Relaxed structures: Fm-3m CaSe(100) on P42/nmc ZrO2(001)

4 cells of CaSe(100) on 5 of ZrO2(001), with [01-1] along [120]; the film is strained by −4.0% and −4.0% in the plane and +1.3% along its normal. The learned potential PET-MAD placed the film on the substrate, for up to three pairs of terminations. DFT then relaxed up to 6 Å on each side of the interface, with the rest of the substrate held and the rest of the film rigid, and the same atoms of each slab alone.

The strained slab of Fm-3m CaSe(100) alone (28 Ca and 28 Se atoms), relaxed in r2SCAN+rVV10:
56
Lattice="3.5958 7.1917 0 -7.1917 3.5958 0 0 0 32" pbc="T T F"
Se -0.051 1.851 6.975
Se -3.647 3.648 6.975
Se 1.747 5.446 6.975
Se -1.849 7.244 6.975
Ca -0.95 4.547 7.104
Ca -4.546 6.345 7.104
Ca 0.848 8.143 7.104
Ca -2.748 9.941 7.104
Ca -0.051 1.85 9.987
Ca -3.647 3.647 9.987
Se -0.95 4.547 10.032
Ca 1.747 5.445 9.987
Se -4.546 6.345 10.032
Ca -1.849 7.243 9.987
Se 0.847 8.143 10.032
Se -2.748 9.941 10.032
Se -0.05 1.849 12.998
Se -3.645 3.647 12.998
Ca -0.949 4.546 12.998
Se 1.748 5.445 12.998
Ca -4.545 6.344 12.998
Se -1.848 7.243 12.998
Ca 0.849 8.142 12.998
Ca -2.746 9.94 12.998
Ca -0.05 1.849 15.996
Ca -3.645 3.647 15.996
Se -0.949 4.546 15.996
Ca 1.748 5.445 15.996
Se -4.545 6.344 15.996
Ca -1.848 7.243 15.996
Se 0.849 8.142 15.996
Se -2.746 9.94 15.996
Se -0.05 1.849 18.994
Se -3.645 3.647 18.994
Ca -0.949 4.546 18.994
Se 1.748 5.445 18.994
Ca -4.545 6.344 18.994
Se -1.848 7.243 18.994
Ca 0.849 8.142 18.994
Ca -2.746 9.94 18.994
Ca -0.048 1.851 22.004
Ca -3.644 3.649 22.004
Se -0.949 4.548 21.963
Ca 1.75 5.447 22.004
Se -4.545 6.346 21.963
Ca -1.846 7.245 22.004
Se 0.849 8.144 21.963
Se -2.747 9.942 21.963
Ca -0.948 4.548 24.894
Ca -4.544 6.346 24.894
Ca 0.85 8.144 24.894
Ca -2.746 9.942 24.894
Se -0.049 1.852 25.025
Se -3.644 3.65 25.025
Se 1.749 5.448 25.025
Se -1.846 7.245 25.025
